Relaxed structures: amorphous Zn57Ga27In16 oxide

A learned potential made each cell by melting and quenching, and DFT then relaxed it at 0 K.

A cell of the glass, with its volume free (Ga13In7O56Zn26), relaxed in r2SCAN+rVV10:
102
Lattice="10.7006 0 0 0 10.7006 0 0 0 10.7006" pbc="T T T"
Ga 0.757 6.706 0.095
O 8.668 10.184 0.156
O 9.759 2.46 0.37
O 0.14 8.453 0.443
O 3.304 8.615 0.415
Zn 7.11 3.329 0.642
Zn 1.6 9.664 0.714
Ga 3.584 6.762 0.831
O 2.819 0.463 1.033
O 10.203 5.56 0.956
O 3.693 4.886 1.115
O 5.963 10.511 1.216
Zn 6.339 6.824 1.572
O 1.381 3.195 1.695
Zn 7.731 9.735 1.818
O 1.846 6.528 1.904
O 6.651 4.922 1.966
Zn 9.531 6.934 2.044
O 7.677 2.198 2.081
In 4.165 9.593 2.096
O 4.704 2.376 2.157
O 7.865 7.816 2.295
Zn 2.879 1.879 2.374
In 9.841 2.236 2.414
Ga 2.125 4.733 2.45
O 4.663 7.473 2.483
Zn 4.937 4.245 2.554
Ga 6.109 1.24 2.818
O 1.953 9.375 2.849
O 10.06 0.242 3.163
Zn 7.521 4.012 3.422
O 7.318 10.483 3.595
O 4.67 0.115 3.688
O 3.556 4.975 3.668
In 1.582 7.541 3.724
O 1.663 1.608 3.842
O 10.335 6.855 3.833
Ga 1.072 10.601 3.898
O 9.365 3.403 4.084
O 6.452 2.512 4.339
O 1.106 4.535 4.285
Zn 7.805 7.486 4.307
Zn 4.779 6.649 4.35
Ga 8.902 10.401 4.555
Ga 10.005 5.18 4.684
O 8.047 5.571 4.688
Zn 5.813 9.762 4.767
Ga 1.402 2.866 5.141
O 3.024 7.307 5.147
O 6.071 7.876 5.231
Zn 5.002 3.056 5.388
O 8.78 8.752 5.355
Zn 8.013 2.386 5.467
Zn 2.827 5.269 5.475
O 0.768 9.875 5.524
O 5.376 5.021 5.584
O 3.126 3.12 5.75
O 8.84 0.816 5.99
Ga 7.066 5.231 6.291
Zn 10.322 8.426 6.388
O 10.146 5.25 6.516
O 0.519 2.31 6.642
Zn 2.751 8.541 6.703
O 6.039 10.092 6.69
O 7.811 3.611 6.982
O 1.099 7.606 7.206
Ga 6.23 8.169 7.201
O 2.893 10.468 7.178
O 5.124 2.111 7.297
In 0.821 0.343 7.375
Zn 9.808 3.496 7.367
O 2.315 5.168 7.354
Zn 8.023 10.484 7.43
Ga 4.629 0.321 7.519
O 7.081 6.532 7.576
In 3.421 3.37 7.785
Ga 0.608 5.904 7.831
O 4.41 7.942 7.833
O 9.906 9.744 7.906
Zn 3.539 6.304 8.425
Zn 6.718 2.803 8.531
O 4.754 4.776 8.688
O 7.316 8.948 8.719
O 7.921 1.208 8.879
O 0.123 4.171 8.94
O 10.163 6.677 9.223
Zn 6.359 5.835 9.257
O 4.899 10.561 9.305
O 0.465 0.95 9.398
In 9.323 8.583 9.518
O 2.973 2.612 9.639
Zn 4.621 8.675 9.672
O 7.563 4.404 9.783
Ga 9.396 0.989 9.989
Zn 9.331 4.952 10.018
O 2.362 6.371 9.982
Zn 6.753 10.601 10.007
O 5.715 2.474 10.244
In 1.038 2.835 10.301
Zn 4.405 3.895 10.413
O 5.407 6.993 10.535
Zn 4.244 1.199 10.616

A cell of the glass, with its volume free (Ga12In8O56Zn26), relaxed in r2SCAN+rVV10:
102
Lattice="10.8521 0 0 0 10.8521 0 0 0 10.8521" pbc="T T T"
In 4.331 2.781 0.114
Zn 8.922 5.127 0.138
Zn 0.95 5.525 0.06
Zn 5.101 10.587 0.144
O 6.916 9.254 0.191
O 10.584 3.985 0.299
In 7.451 2.257 0.434
O 2.094 7.038 0.398
O 10.176 6.658 0.531
O 0.339 1.331 0.602
O 2.513 3.647 0.847
In 0.451 8.36 0.916
Zn 2.009 0.4 1.111
O 7.572 6.143 1.113
Zn 6.309 7.676 1.331
O 4.886 6.429 1.359
O 8.172 0.534 1.465
Ga 10.294 2.629 1.586
O 5.729 3.036 1.669
Zn 6.079 4.984 1.76
O 8.604 3.188 1.986
O 5.192 0.034 2.141
Zn 3.213 6.812 2.079
Zn 8.994 7.045 2.116
Ga 2.074 3.822 2.649
Zn 7.171 10.22 2.68
O 7.443 8.325 2.865
O 2.059 0.025 2.978
O 10.792 8.261 2.976
O 0.516 2.864 3.064
O 1.921 5.648 3.188
O 3.365 8.449 3.169
Ga 3.888 10.217 3.228
Zn 5.833 1.843 3.253
Zn 8.483 4.298 3.545
O 6.59 5.199 3.66
Zn 1.624 8.987 3.713
O 9.282 6.044 3.802
O 7.046 0.589 4.11
Zn 0.806 1.204 4.066
O 3.104 3.305 4.056
Zn 0.286 6.283 4.098
O 9.989 0.282 4.488
In 7.293 7.062 4.535
Zn 9.929 9.205 4.629
O 4.08 0.024 4.922
Ga 8.478 1.254 4.971
O 5.59 2.653 5.024
O 8.66 3.106 5.088
Ga 5.981 4.389 5.226
Zn 2.65 4.882 5.214
O 0.959 8.917 5.51
In 3.678 2.037 5.665
O 8.587 8.292 5.67
O 1.554 1.275 5.911
O 4.486 5.26 5.902
O 1.098 5.96 5.973
O 5.611 8.055 5.962
O 7.348 5.432 6.09
In 4.617 9.911 6.638
O 8.066 0.673 6.741
Zn 1.882 7.713 6.699
Zn 1.188 10.408 6.73
O 2.507 3.596 6.837
Ga 8.595 3.847 6.806
Zn 7.741 9.571 6.818
Ga 4.976 6.658 6.967
Ga 1.077 2.511 7.251
Zn 8.197 6.716 7.309
O 10.078 2.648 7.434
O 4.396 1.143 7.46
O 6.998 3.244 7.631
O 9.47 5.303 7.655
Ga 0.387 5.729 7.758
O 2.772 9.647 7.751
O 3.328 6.835 7.857
O 6.213 10.022 7.948
Ga 9.342 1.037 8.008
O 10.556 10.461 8.015
Zn 6.279 1.353 8.135
Zn 3.149 4.772 8.308
O 6.182 6.32 8.411
O 0.714 7.497 8.398
O 8.248 8.265 8.395
Zn 10.07 8.615 8.782
Zn 3.164 0.596 8.85
O 1.462 1.65 8.862
Ga 6.34 4.457 8.905
O 1.321 4.757 9.035
O 4.585 4.079 9.344
In 6.324 8.332 9.262
In 2.699 8.182 9.524
O 8.593 0.979 9.671
Zn 0.337 0.125 9.878
O 5.894 1.418 10.123
O 4.521 8.923 10.068
O 7.532 4.053 10.212
Zn 1.169 2.946 10.278
O 9.925 9.438 10.576
O 1.666 9.7 10.681
O 3.403 0.922 10.761
Ga 8.396 10.36 10.843

A cell of the glass, with its volume free (Ga13In7O57Zn27), relaxed in r2SCAN+rVV10:
104
Lattice="10.7998 0 0 0 10.7998 0 0 0 10.7998" pbc="T T T"
O 5.304 3.039 0.004
O 5.832 5.971 0.122
O 8.186 4.748 0.31
In 7.894 6.881 0.32
Zn 5.424 8.972 0.279
O 4.762 10.712 0.338
Zn 1.518 7.919 0.63
O 1.775 3.661 0.725
Ga 6.385 4.265 0.888
Zn 3.039 10.77 0.985
Zn 3.663 3.159 1.127
O 9.736 2.618 1.202
O 10.242 10.777 1.173
Ga 4.378 6.302 1.261
Ga 8.704 1.04 1.365
In 0.857 1.87 1.537
O 2.535 6.596 1.493
O 10.347 5.733 1.714
O 4.887 7.947 1.839
O 1.869 9.411 1.879
Ga 9.159 4.211 1.995
Zn 1.342 5.091 1.962
O 2.917 1.634 2.088
O 4.626 4.68 2.115
O 7.313 3.615 2.358
O 7.758 6.758 2.385
Zn 0.338 10.192 2.941
O 7.846 0.886 3.032
Zn 9.563 7.018 2.974
In 3.199 8.291 3.116
O 0.312 1.293 3.545
O 2.026 4.165 3.578
O 9.901 8.856 3.622
Zn 3.837 1.124 3.67
Ga 6.816 2.424 3.679
Zn 6.438 7.148 3.671
O 9.768 3.88 3.808
O 4.05 10.074 3.785
O 5.026 2.631 4.032
Zn 3.97 4.355 4.008
Zn 8.313 9.983 4.039
O 1.73 7.447 4.489
O 4.705 7.54 4.466
Zn 1.048 5.567 4.61
Zn 9.415 1.868 4.704
O 10.059 6.391 4.789
In 1.341 2.573 4.905
O 7.03 8.758 4.853
Ga 5.246 9.438 5.046
Ga 8.834 4.846 5.122
O 7.767 2.949 5.162
O 7.269 5.919 5.241
Ga 0.066 8.218 5.206
O 2.959 1.425 5.508
O 0.818 9.88 5.582
O 8.831 0.134 5.67
O 5.838 0.379 5.658
O 3.698 5.347 5.73
Zn 3.265 7.33 5.892
Zn 4.739 1.924 6.148
O 1.086 4.331 6.114
Zn 5.597 5.401 6.223
Zn 2.558 10.415 6.186
O 10.639 1.984 6.356
O 4.062 9.141 6.522
In 7.782 7.609 6.605
Ga 7.329 0.228 6.72
O 9.797 8.128 6.82
Zn 10.473 0.007 6.877
O 5.34 3.544 6.891
Zn 7.35 3.267 7.046
O 9.073 4.495 6.981
Ga 10.71 3.552 7.421
In 2.5 4.993 7.55
O 5.977 6.923 7.457
O 2.049 7.204 7.486
O 7.142 9.448 7.741
O 7.328 1.547 7.974
Zn 5.318 8.824 7.984
O 2.09 10.531 8.109
O 1.713 2.897 8.34
In 10.791 7.138 8.372
O 0.619 5.208 8.641
O 4.393 1.69 8.705
Zn 2.601 8.726 8.656
O 9.755 10.715 8.75
Ga 5.117 3.465 8.816
O 6.865 4.25 8.789
Ga 2.559 1.337 8.878
O 3.918 4.886 9.035
Zn 5.158 6.367 9.115
Zn 8.834 1.644 9.19
O 9.817 3.261 9.166
Ga 8.59 4.724 9.183
O 8.878 6.58 9.2
Zn 8.142 9.854 9.448
O 4.296 8.183 9.516
O 0.808 8.476 9.826
Zn 0.85 3.8 9.929
Zn 0.266 10.383 10.145
Zn 5.79 1.161 10.195
O 1.703 0.882 10.535
O 7.702 0.868 10.623
O 7.302 8.756 10.691

A cell of the glass, with its volume free (Ga12In8O56Zn26), relaxed in r2SCAN+rVV10:
102
Lattice="10.779 0 0 0 10.779 0 0 0 10.779" pbc="T T T"
O 3.143 1.707 0.031
O 2.948 4.673 0.126
O 9.921 9.132 0.346
O 5.952 2.103 0.478
Zn 9.205 7.356 0.459
In 0.864 4.603 0.577
Zn 1.445 7.518 0.795
O 4.803 6.562 1.137
O 0.047 0.909 1.252
O 1.779 9.289 1.314
O 6.859 8.783 1.473
Zn 3.554 9.726 1.651
Ga 0.072 9.917 1.712
Zn 3.471 2.304 1.821
O 7.767 0.764 1.921
O 8.108 3.419 1.937
O 1.824 6.062 2.039
Ga 3.611 5.464 2.102
Ga 6.629 2.344 2.187
O 8.765 6.719 2.302
In 9.737 2.183 2.39
O 4.411 3.84 2.441
O 0.015 4.055 2.422
In 6.556 6.93 2.364
Ga 6.666 10.173 2.649
O 4.859 10.637 2.644
Zn 8.813 4.876 2.998
O 2.386 1.592 3.222
O 10.36 9.38 3.386
Zn 1.102 5.27 3.672
O 6.807 5.386 3.725
O 5.81 2.108 3.779
Zn 9.579 7.585 3.813
O 3.853 5.963 3.914
O 5.841 8.096 4.116
O 2.913 9.05 4.117
In 3.594 0.33 4.3
O 7.54 10.229 4.284
O 10.044 1.74 4.409
In 5.286 4.113 4.425
Zn 1.093 8.645 4.534
Ga 4.06 7.638 4.59
Zn 1.195 2.158 4.694
O 0.409 6.783 4.731
O 9.224 4.64 4.923
Zn 9.441 10.697 4.889
O 1.543 4.065 5.222
Zn 6.613 1.291 5.404
Ga 7.068 8.777 5.356
Zn 7.68 5.679 5.499
O 8.578 7.705 5.53
O 4.881 0.5 5.911
O 2.163 0.903 5.944
Zn 8.85 2.777 5.861
O 6.88 3.272 5.885
O 10.688 9.539 5.953
O 4.476 4.602 6.342
In 10.674 5.206 6.302
O 8.257 0.855 6.433
O 4.012 7.775 6.412
Ga 2.706 4.41 6.673
Zn 4.731 9.536 6.868
O 6.601 9.337 7.017
Ga 9.774 8.266 7.089
Zn 3.825 1.506 7.235
O 6.858 5.895 7.16
O 10.116 3.339 7.275
Zn 5.092 6.494 7.328
In 1.427 10.231 7.26
Zn 6.134 3.827 7.572
O 1.619 5.616 7.565
O 9.833 6.483 7.802
O 2.593 2.965 7.851
Ga 7.742 10.685 7.956
Zn 0.78 2.441 8.131
O 3.36 10.114 8.134
O 0.711 8.497 8.201
O 8.872 9.254 8.338
O 5.102 2.154 8.582
Zn 8.058 5.956 8.685
Ga 0.855 6.774 8.804
O 0.762 0.601 8.865
Zn 9.247 2.935 9.104
O 7.722 4.038 9.065
O 4.931 7.536 9.077
O 4.976 4.786 9.214
O 8.783 1.06 9.307
Ga 3.491 8.765 9.367
Zn 10.083 10.22 9.544
O 6.562 10.52 9.478
Zn 3.579 3.282 9.563
O 2.53 7.258 9.888
Zn 4.822 0.756 10.02
O 0.245 3.112 10.069
Zn 6.253 3.588 10.145
Ga 4.124 6.099 10.188
In 6.433 8.585 10.184
O 7.611 6.905 10.288
O 0.1 6.392 10.517
Zn 1.256 1.415 10.62
O 4.397 9.647 10.702
Zn 7.619 0.841 10.777

A cell of the glass, with its volume free (Ga13In7O57Zn27), relaxed in r2SCAN+rVV10:
104
Lattice="10.8882 0 0 0 10.8882 0 0 0 10.8882" pbc="T T T"
Zn 2.216 3.537 0.182
O 0.575 9.889 0.325
O 9.261 5.888 0.517
O 1.015 4.947 0.64
O 6.233 4.049 0.677
Zn 4.732 5.471 0.773
Zn 0.071 0.822 0.954
O 8.843 8.687 1.065
In 3.474 8.668 1.217
O 1.848 7.454 1.281
Zn 8.333 10.604 1.444
Ga 7 7.882 1.552
O 6.476 9.754 1.635
O 3.476 4.258 1.709
O 5.028 7.257 1.735
Zn 3.367 1.534 1.785
In 10.854 8.412 1.788
O 9.643 3.582 1.856
O 3.436 10.484 2.066
Zn 5.241 3.549 2.305
O 1.488 1.463 2.413
Ga 9.291 5.551 2.362
O 9.576 0.912 2.451
In 1.832 5.658 2.483
O 5.059 1.647 2.836
Zn 0.319 2.863 2.881
O 7.75 6.79 2.907
O 10.709 6.638 2.997
Zn 5.282 10.455 3.085
Zn 8.451 2.843 3.256
O 0.458 9.64 3.405
Zn 2.075 10.704 3.497
O 6.508 3.735 3.74
Zn 4.71 7.107 3.658
O 1.035 4.276 3.894
O 3.203 5.999 4.008
O 4.334 8.961 3.98
Ga 10.04 10.829 3.957
O 9.097 4.611 4.063
O 8.444 9.878 4.151
Zn 8.482 8.023 4.312
Ga 5.975 2 4.509
O 7.906 1.718 4.749
In 7.354 5.37 4.894
Zn 10.574 5.675 4.928
O 5.823 0.118 4.973
O 5.867 6.778 5.155
In 2.647 4.502 5.265
O 10.553 0.806 5.491
O 2.594 10.814 5.46
O 9.004 6.766 5.636
Ga 7.571 10.764 5.624
Ga 4.011 9.573 5.654
O 4.737 2.662 5.769
Zn 9.26 2.138 6.268
Zn 3.22 1.54 6.394
O 1.053 5.63 6.368
Zn 0.783 10.416 6.441
O 1.928 2.966 6.455
Ga 4.667 6.839 6.543
O 3.233 7.988 6.473
O 0.05 8.63 6.486
O 7.776 9.069 6.603
O 7.134 4.365 6.723
O 4.048 5.119 6.841
Ga 5.461 3.803 7.03
Zn 1.455 7.423 7.074
Ga 9.321 7.987 7.134
O 8.043 0.876 7.189
O 9.919 3.64 7.238
O 4.892 9.907 7.277
Ga 0.781 4.062 7.417
Ga 6.372 8.918 7.767
Zn 8.553 4.893 7.959
O 5.74 7.201 7.991
O 3.449 1.173 8.3
O 1.438 10.504 8.4
O 8.949 6.721 8.452
Zn 3.414 10.031 8.563
Zn 3.468 4.847 8.731
O 5.025 3.62 8.805
O 9.627 9.288 8.898
In 8.384 0.112 9.026
O 1.618 4.385 9.034
O 1.31 7.691 9.05
Zn 1.734 1.363 9.323
O 7.011 9.448 9.409
Ga 4.586 1.988 9.494
Ga 0.495 9.283 9.458
O 8.363 3.856 9.686
Zn 5.094 7.448 9.779
Zn 8.596 7.859 10.033
O 6.06 1.157 10.093
O 3.711 6.132 10.148
O 4.194 9.209 10.195
Zn 1.678 6.372 10.33
O 0.488 2.21 10.491
Zn 7.311 2.516 10.713
In 10.186 3.974 10.718
O 6.802 7.095 10.732
Zn 5.801 10.263 10.731
O 8.646 1 10.849
O 3.263 1.977 10.786
Zn 7.495 5.295 10.754

A cell of the glass, with its volume free (Ga12In8O56Zn26), relaxed in r2SCAN+rVV10:
102
Lattice="10.6976 0 0 0 10.6976 0 0 0 10.6976" pbc="T T T"
In 10.086 7.669 0.326
Ga 2.731 8.592 0.387
Zn 3.773 0.911 0.48
Zn 8.408 1.669 0.497
O 5.327 2.097 0.488
Zn 8.98 4.751 0.528
O 5.16 5.072 0.462
Zn 6.399 9.767 0.645
O 1.999 1.613 0.729
O 4.215 9.731 0.874
In 0.394 0.147 1.243
Ga 5.905 3.575 1.396
O 2.312 4.762 1.376
O 7.784 3.436 1.527
O 10.145 5.99 1.635
O 10.179 8.983 1.969
Zn 1.899 2.937 2.111
In 3.938 5.932 2.129
O 2.575 7.758 2.053
O 9.316 1.048 2.212
O 6.993 10.139 2.397
Zn 1.034 5.465 2.811
O 5.348 7.469 2.809
O 5.105 4.209 2.939
O 1.681 10.622 2.915
In 4.036 9.122 2.951
O 0.257 3.613 3.134
Zn 8.803 9.844 3.065
O 4.38 0.463 3.315
In 8.954 2.853 3.261
Zn 9.235 6.328 3.314
In 0.983 8.744 3.577
Ga 6.15 0.37 3.738
O 2.755 2.561 3.824
O 2.83 5.695 3.913
O 8.352 7.89 3.986
O 8.268 4.759 4.101
O 0.345 6.828 4.174
Ga 6.547 7.775 4.21
Ga 2.806 0.688 4.431
Zn 6.252 4.709 4.365
O 6.921 1.77 4.613
Ga 3.38 4.098 4.614
O 2.813 9.222 4.692
O 6.06 9.493 4.834
O 10.071 9.749 4.773
Zn 0.806 2.918 4.882
O 9.595 2.06 5.105
O 6.377 6.401 5.437
Zn 1.597 6.332 5.608
O 1.417 1.164 5.655
O 4.831 4.191 5.703
Ga 10.472 0.486 5.827
Zn 9.407 8.17 5.787
O 1.911 4.237 5.891
Zn 8.178 5.187 5.964
O 3.931 0.899 6.157
Ga 8.111 1.774 6.262
In 5.39 2.359 6.417
Zn 3.224 8.724 6.469
O 7.412 3.447 6.643
Ga 6.373 9.722 6.655
Zn 5.025 6.436 6.844
O 3.084 6.775 6.795
O 0.198 7.467 6.882
O 7.928 8.781 6.955
O 6.677 0.782 7.197
O 9.415 0.828 7.337
O 5.035 8.648 7.297
Ga 1.736 3.67 7.622
O 10.609 3.996 7.595
O 8.465 5.812 7.7
O 2.121 9.717 7.737
Ga 3.04 0.62 7.794
Zn 10.39 5.908 7.965
O 1.99 2.02 8.36
O 5.185 2.951 8.442
Zn 7.023 4.345 8.386
Zn 0.62 8.788 8.495
O 5.769 5.819 8.552
Zn 2.504 6.673 8.624
In 7.838 7.571 8.643
Zn 9.467 3.055 8.763
O 2.567 4.7 8.941
Zn 8.884 10.608 8.988
O 4.387 0.363 9.153
Zn 4.712 9.074 9.172
O 9.482 8.772 9.295
Ga 6.028 1.595 9.418
Zn 4.427 4.482 9.368
O 7.729 2.896 9.492
O 0.668 6.633 9.564
Zn 0.895 2.116 9.924
O 3.624 7.561 9.879
O 6.38 8.384 9.998
O 7.267 0.354 10.109
O 10.05 0.964 10.212
O 10.474 3.724 10.418
Zn 1.246 4.984 10.515
O 8.201 6.401 10.492
Zn 6.156 6.546 10.51
O 1.153 9.291 10.55
